Relaxed structures from a DFT study of an O vacancy near the interface of monoclinic HfO2(001) on amorphous SiO2

They can include metastable forms and reference structures, such as a clean host or a free molecule. Learned potentials proposed many of the starting structures, and made any amorphous part.

A reaction's end (HHf50O177Si39, charge +1), relaxed in HSE06:
267
Lattice="11.4649 0 0 0.1224 11.5557 0 0 0 26.6217" pbc="T T T"
O 10.485 1.816 0.117
O 0.487 4.078 0.065
O 2.868 8.642 0.092
O 7.916 8.82 0.086
O 3.442 11.329 0.093
O 1.168 6.73 0.206
O 6.165 4.158 0.318
O 2.768 2.307 0.51
O 9.586 5.311 0.485
O 0.577 9.303 0.516
O 7.446 0.248 0.625
O 5.443 7.019 0.746
Hf 5.676 11.405 0.693
Hf 3.538 6.785 0.951
Hf 9.985 9.011 0.97
Hf 0.773 2.229 1.231
Hf 7.76 4.478 1.271
Hf 9.111 0.782 1.417
Hf 4.729 3.197 1.404
Hf 0.114 5.587 1.586
Hf 2.4 10.098 1.556
Hf 6.809 7.986 1.676
O 1.191 0.315 1.782
O 8.306 2.674 1.829
O 3.614 4.905 1.76
O 5.847 9.726 1.887
O 10.611 7.345 1.996
O 5.464 1.446 2.366
O 10.121 10.684 2.399
O 0.9 3.775 2.548
O 7.731 6.164 2.472
O 3.278 8.351 2.566
O 10.817 1.741 2.747
O 8.605 8.664 2.713
O 6.294 4.01 2.837
O 1.662 6.266 2.817
O 3.854 10.96 2.782
O 3.538 2.853 3.228
O 10.303 5.106 3.213
O 8.136 0.55 3.291
O 1.245 9.736 3.27
O 5.875 7.576 3.487
Hf 7.144 2.285 3.7
Hf 2.614 4.617 3.696
Hf 9.484 6.966 3.71
Hf 4.833 9.346 3.749
Hf 0.334 11.553 3.658
Hf 3.966 1.052 4.034
Hf 1.764 7.929 4.131
Hf 8.661 10.293 4.103
Hf 10.855 3.351 4.161
Hf 6.31 5.688 4.182
O 1.934 0.785 4.417
O 8.854 3.034 4.516
O 4.316 5.386 4.484
O 6.651 10.024 4.463
O 11.22 7.558 4.561
O 5.858 1.313 5.041
O 10.543 10.553 5.049
O 1.305 3.637 5.106
O 8.214 5.931 5.121
O 3.64 8.25 5.159
O 11.154 1.468 5.342
O 6.605 3.777 5.393
O 2.064 6.077 5.411
O 8.951 8.385 5.371
O 4.377 10.721 5.35
O 3.595 2.048 5.905
O 1.362 8.974 5.917
O 8.28 11.299 5.927
O 10.498 4.39 5.954
O 5.955 6.597 6.051
Hf 1.595 1.74 6.287
Hf 8.483 4.057 6.348
Hf 10.854 8.624 6.339
Hf 6.282 10.964 6.297
Hf 3.927 6.36 6.375
Hf 9.905 0.419 6.713
Hf 5.317 2.752 6.722
Hf 3.107 9.657 6.744
Hf 0.774 5.066 6.788
Hf 7.7 7.35 6.792
O 8.975 2.237 7.136
O 4.369 4.535 7.145
O 6.72 9.127 7.109
O 2.145 11.45 7.052
O 11.318 6.857 7.234
O 10.882 10.28 7.647
O 6.211 1.052 7.664
O 1.655 3.356 7.721
O 8.574 5.657 7.773
O 4.003 7.962 7.769
O 4.789 10.522 7.937
O 0.11 1.29 7.955
O 7.026 3.626 7.997
O 2.452 5.92 8.036
O 9.359 8.194 8.034
O 8.829 0.082 8.521
O 4.284 2.432 8.55
O 2.009 9.303 8.505
O 11.16 4.708 8.62
O 6.668 7.036 8.679
Hf 7.917 1.873 8.901
Hf 5.675 8.81 8.939
Hf 1.098 11.116 8.878
Hf 3.329 4.21 8.97
Hf 10.241 6.514 9.062
Hf 4.71 0.596 9.294
Hf 0.17 2.894 9.376
Hf 7.11 5.208 9.429
Hf 2.496 7.558 9.447
Hf 9.383 9.834 9.356
O 2.716 0.252 9.689
O 7.399 9.532 9.739
O 9.647 2.441 9.87
O 5.104 4.899 9.859
O 0.534 7.112 9.92
O 11.261 10.134 10.205
O 6.596 0.847 10.259
O 2.035 3.179 10.322
O 8.969 5.386 10.401
O 4.43 7.739 10.393
O 7.347 3.296 10.534
O 5.149 10.232 10.518
O 0.479 0.997 10.556
O 2.838 5.606 10.628
O 9.699 7.918 10.735
O 4.331 1.615 11.092
O 2.119 8.849 11.101
O 8.979 10.952 11.142
O 11.265 3.878 11.253
Hf 2.334 1.216 11.541
O 6.726 6.132 11.515
Hf 9.23 3.631 11.579
Hf 4.724 5.938 11.607
Hf 7.074 10.456 11.607
Hf 0.126 8.264 11.701
Hf 6.144 2.207 11.794
Hf 10.765 11.537 11.827
Hf 3.853 9.481 11.898
Hf 1.573 4.592 12.02
Hf 8.43 7.035 12.365
O 7.54 8.759 12.395
O 3.032 11.151 12.378
O 5.03 3.869 12.482
O 1.472 6.888 12.568
O 11.036 9.848 12.718
O 9.649 1.653 12.791
O 7.212 0.678 12.885
O 2.564 2.904 12.88
O 7.629 3.077 13.046
O 4.01 7.736 13.014
O 9.366 4.947 13.081
O 5.466 10.523 13.089
O 0.696 0.655 13.164
O 10.501 7.077 13.171
O 3.305 5.404 13.258
Si 8.264 1.708 13.636
Si 4.025 3.144 13.551
O 0.497 4.786 13.647
Si 2.725 6.892 13.577
O 4.788 1.628 13.652
Si 10.608 5.584 13.914
Si 5.044 0.062 14.239
O 1.607 9.803 14.276
O 8.115 6.912 14.373
Si 0.829 11.266 14.461
O 4.005 3.646 15.057
O 2.311 7.38 15.076
O 3.949 11.049 15.098
O 10.794 11.008 15.073
O 8.226 1.673 15.264
O 6.157 0.235 15.393
O 10.439 5.375 15.521
Si 1.615 8.776 15.536
O 8.967 9.11 15.587
O 1.518 0.375 15.724
Si 8.289 7.638 15.77
O 11.539 8.633 15.984
Si 10.364 9.769 16.025
Si 6.934 1.357 16.226
Si 2.903 11.093 16.303
O 6.815 7.778 16.438
O 6.036 2.705 16.474
Si 4.649 3.525 16.507
O 2.478 9.557 16.678
O 4.888 5.077 16.989
O 9.12 6.904 16.993
Si 10.328 5.832 17.051
O 3.519 2.913 17.463
O 0.282 6.475 17.539
O 10.239 10.321 17.523
O 3.389 0.273 17.596
O 7.258 0.761 17.694
O 4.612 7.704 17.689
Si 6.141 8.327 17.759
Si 4.202 6.181 17.896
O 6.367 9.893 17.86
O 10.061 4.676 18.2
O 2.72 5.936 18.349
Si 3.065 1.657 18.366
O 1.498 1.717 18.708
Si 7.062 11.089 18.718
Si 1.212 6.351 18.838
Si 10.074 10.584 19.088
H 5.047 5.74 19.211
O 6.663 7.685 19.18
O 8.476 10.677 19.399
O 10.742 0.375 19.468
O 1.336 7.73 19.628
O 3.989 1.738 19.673
Si 10.704 4.368 19.681
O 0.635 5.19 19.785
O 5.942 11.375 19.839
Si 0.388 1.466 19.866
O 10.752 9.378 19.933
O 11.02 2.834 20.007
Si 6.171 6.471 20.066
O 7.277 5.364 20.261
Si 0.732 8.927 20.512
O 1.821 10.132 20.455
Si 4.821 0.778 20.666
O 9.724 4.863 20.871
O 1.195 1.005 21.211
O 5.257 6.746 21.343
O 5.85 1.701 21.484
Si 8.277 4.995 21.521
O 3.807 11.543 21.536
Si 2.201 11.237 21.594
O 5.189 4.164 21.948
O 7.714 3.6 22.145
O 0.567 8.471 22.055
Si 6.222 2.977 22.371
Si 4.951 5.653 22.538
O 8.203 6.253 22.552
O 1.723 10.601 23.021
O 3.477 5.785 23.094
Si 0.747 9.329 23.417
O 5.971 5.888 23.75
O 6.037 2.456 23.889
Si 7.369 6.653 23.917
O 10.77 9.809 23.93
O 7.076 8.2 24.208
O 10.124 0.687 24.332
O 11.188 2.976 24.43
O 1.699 4.609 24.389
O 8.273 10.403 24.483
O 3.517 1.438 24.594
Si 3.189 5.152 24.577
O 1.331 8.406 24.6
O 10.72 5.507 24.743
Si 9.799 10.752 24.796
Si 4.796 2.425 24.91
O 4.165 3.899 24.908
Si 0.303 4.34 25.078
Si 11.075 1.599 25.218
O 8.161 6.038 25.174
Si 7.255 9.422 25.287
O 1.119 1.077 25.672
O 3.43 6.216 25.699
Si 9.67 6.221 25.739
O 5.932 10.212 25.709
Si 2.751 1.098 25.987
O 10.128 7.722 25.991
Si 1.37 8.213 26.2
O 5.206 1.836 26.375
O 9.962 10.744 26.41

A reaction's end (HHf50O177Si39, charge +1), relaxed in HSE06:
267
Lattice="11.4649 0 0 0.1224 11.5557 0 0 0 26.6217" pbc="T T T"
O 10.479 1.795 0.121
O 0.462 4.063 0.075
O 2.863 8.629 0.092
O 7.904 8.794 0.075
O 3.433 11.318 0.093
O 1.158 6.722 0.207
O 6.171 4.145 0.323
O 2.765 2.296 0.511
O 9.561 5.316 0.458
O 0.573 9.293 0.516
O 7.446 0.229 0.63
O 5.434 7.005 0.748
Hf 5.677 11.39 0.681
Hf 3.529 6.772 0.951
Hf 9.977 8.999 0.959
Hf 0.768 2.221 1.232
Hf 7.764 4.47 1.273
Hf 9.108 0.771 1.419
Hf 4.728 3.187 1.401
Hf 0.103 5.58 1.58
Hf 2.394 10.088 1.554
Hf 6.802 7.975 1.671
O 1.185 0.305 1.783
O 8.305 2.664 1.834
O 3.612 4.894 1.765
O 5.839 9.716 1.886
O 10.6 7.335 1.992
O 5.462 1.439 2.371
O 10.116 10.675 2.398
O 7.725 6.157 2.474
O 0.895 3.768 2.551
O 3.271 8.343 2.569
O 10.814 1.733 2.75
O 8.598 8.658 2.712
O 6.29 4.002 2.842
O 1.653 6.258 2.816
O 3.846 10.952 2.786
O 3.532 2.843 3.228
O 10.289 5.096 3.204
O 8.133 0.543 3.295
O 1.239 9.728 3.271
O 5.869 7.569 3.487
Hf 7.139 2.277 3.699
Hf 2.611 4.609 3.692
Hf 9.478 6.96 3.706
Hf 4.829 9.339 3.747
Hf 0.331 11.545 3.657
Hf 3.963 1.045 4.033
Hf 1.759 7.922 4.129
Hf 8.657 10.286 4.101
Hf 10.851 3.345 4.158
Hf 6.305 5.682 4.179
O 1.93 0.779 4.42
O 8.85 3.029 4.518
O 4.311 5.38 4.488
O 6.646 10.018 4.466
O 11.214 7.552 4.561
O 5.854 1.308 5.045
O 10.538 10.547 5.049
O 1.3 3.632 5.108
O 8.208 5.927 5.12
O 3.635 8.245 5.161
O 11.15 1.464 5.344
O 6.601 3.772 5.397
O 2.059 6.074 5.412
O 8.946 8.381 5.372
O 4.373 10.716 5.353
O 3.592 2.046 5.907
O 1.359 8.971 5.917
O 8.277 11.295 5.928
O 10.494 4.39 5.951
O 5.951 6.597 6.051
Hf 1.592 1.738 6.285
Hf 8.48 4.055 6.345
Hf 10.85 8.623 6.337
Hf 6.279 10.964 6.296
Hf 3.924 6.359 6.373
Hf 9.901 0.416 6.71
Hf 5.313 2.749 6.722
Hf 3.103 9.655 6.742
Hf 0.77 5.065 6.785
Hf 7.695 7.349 6.79
O 8.972 2.235 7.139
O 4.368 4.535 7.15
O 6.72 9.13 7.116
O 2.144 11.45 7.056
O 11.314 6.857 7.235
O 10.878 10.28 7.648
O 6.208 1.053 7.668
O 1.655 3.357 7.726
O 8.571 5.659 7.77
O 4 7.964 7.771
O 4.787 10.525 7.942
O 0.107 1.291 7.956
O 7.026 3.627 8
O 2.449 5.922 8.038
O 9.356 8.194 8.04
O 8.822 0.08 8.523
O 2.006 9.305 8.507
O 4.284 2.434 8.556
O 11.156 4.709 8.618
O 6.664 7.037 8.681
Hf 7.916 1.873 8.901
Hf 5.673 8.813 8.94
Hf 1.097 11.118 8.878
Hf 3.33 4.214 8.97
Hf 10.239 6.514 9.062
Hf 4.708 0.598 9.297
Hf 0.17 2.896 9.373
Hf 7.112 5.209 9.423
Hf 2.493 7.561 9.444
Hf 9.378 9.835 9.356
O 2.715 0.255 9.697
O 7.396 9.524 9.755
O 9.647 2.443 9.87
O 5.106 4.906 9.864
O 0.53 7.116 9.922
O 11.255 10.138 10.204
O 6.592 0.851 10.265
O 2.037 3.183 10.329
O 8.967 5.382 10.392
O 4.427 7.746 10.394
O 7.346 3.299 10.537
O 5.147 10.236 10.525
O 0.479 1.002 10.556
O 2.84 5.612 10.629
O 9.694 7.914 10.752
O 4.33 1.623 11.103
O 2.114 8.856 11.103
O 8.973 10.956 11.146
O 11.266 3.888 11.248
Hf 2.33 1.227 11.546
O 6.73 6.15 11.531
Hf 9.232 3.639 11.573
Hf 4.727 5.956 11.602
Hf 7.071 10.459 11.615
Hf 0.124 8.267 11.704
Hf 6.143 2.216 11.794
Hf 10.762 11.541 11.821
Hf 3.843 9.493 11.899
Hf 1.574 4.601 12.013
Hf 8.43 7.049 12.39
O 7.544 8.774 12.43
O 3.023 11.162 12.385
O 5.038 3.888 12.487
O 1.475 6.889 12.565
O 11.038 9.854 12.716
O 9.647 1.662 12.78
O 7.208 0.687 12.888
O 2.567 2.92 12.899
O 4.007 7.749 13.016
O 7.627 3.087 13.054
O 9.368 4.959 13.075
O 5.458 10.544 13.096
O 0.68 0.663 13.166
O 10.504 7.087 13.19
O 3.312 5.417 13.27
Si 8.267 1.715 13.629
Si 4.03 3.175 13.553
O 0.502 4.787 13.638
Si 2.722 6.905 13.582
O 4.79 1.66 13.67
Si 10.615 5.586 13.912
Si 5.034 0.085 14.241
O 1.594 9.818 14.29
O 8.118 6.904 14.413
Si 0.802 11.272 14.463
O 4.05 3.693 15.073
O 2.305 7.406 15.074
O 10.767 10.999 15.069
O 3.926 11.094 15.092
O 8.241 1.67 15.258
O 6.144 0.256 15.401
O 10.454 5.351 15.511
Si 1.614 8.796 15.555
O 8.946 9.103 15.641
O 1.482 0.4 15.723
Si 8.321 7.607 15.822
O 11.539 8.644 16.012
Si 10.354 9.772 16.047
Si 6.963 1.349 16.228
Si 2.88 11.138 16.298
O 6.08 2.727 16.478
Si 4.684 3.503 16.511
H 5.627 5.647 16.466
O 6.849 7.623 16.538
O 2.472 9.602 16.688
O 4.977 5.151 17
Si 10.408 5.808 17.046
O 9.218 6.902 17.011
O 3.582 3.013 17.538
O 0.391 6.405 17.507
O 10.243 10.354 17.532
O 3.384 0.365 17.558
O 7.279 0.765 17.694
O 4.629 7.733 17.687
Si 6.178 8.303 17.832
O 6.487 9.865 17.817
O 10.119 4.643 18.171
Si 4.347 6.256 18.305
Si 3.085 1.712 18.395
O 2.807 5.889 18.448
O 1.523 1.804 18.732
Si 7.102 11.076 18.713
Si 1.275 6.319 18.85
Si 10.105 10.61 19.102
O 6.667 7.709 19.273
O 8.512 10.724 19.428
O 10.793 0.397 19.46
O 1.354 7.729 19.598
O 4.021 1.735 19.688
Si 10.699 4.376 19.687
O 0.626 5.207 19.814
O 5.938 11.345 19.795
Si 0.414 1.499 19.888
O 10.782 9.395 19.93
Si 5.991 6.391 19.953
O 11.029 2.851 20.06
O 7.143 5.298 20.196
O 1.848 10.125 20.446
Si 0.759 8.919 20.498
Si 4.85 0.75 20.663
O 9.645 4.885 20.794
O 1.235 1.005 21.211
O 5.193 6.676 21.331
Si 8.183 5.007 21.431
O 5.893 1.652 21.482
O 3.833 11.521 21.53
Si 2.226 11.224 21.59
O 5.134 4.094 21.974
O 0.593 8.459 22.04
O 7.686 3.609 22.118
Si 6.219 2.949 22.367
Si 4.923 5.607 22.526
O 8.138 6.268 22.466
O 1.736 10.589 23.014
O 3.456 5.739 23.113
Si 0.758 9.317 23.405
O 5.955 5.85 23.735
O 6.045 2.417 23.887
Si 7.345 6.639 23.856
O 10.778 9.799 23.912
O 7.04 8.181 24.192
O 10.117 0.668 24.331
O 11.152 2.968 24.44
O 1.713 4.532 24.422
O 8.276 10.367 24.472
O 3.52 1.423 24.597
Si 3.192 5.111 24.594
O 1.332 8.398 24.597
O 10.752 5.515 24.74
Si 9.799 10.728 24.785
Si 4.808 2.4 24.912
O 4.186 3.876 24.944
Si 0.297 4.32 25.084
O 8.182 6.035 25.093
Si 11.061 1.584 25.219
Si 7.246 9.394 25.27
O 1.112 1.075 25.668
O 3.414 6.187 25.711
Si 9.666 6.22 25.704
O 5.933 10.2 25.703
Si 2.745 1.089 25.986
O 10.126 7.72 25.98
Si 1.364 8.202 26.197
O 5.213 1.813 26.381
O 9.958 10.723 26.4
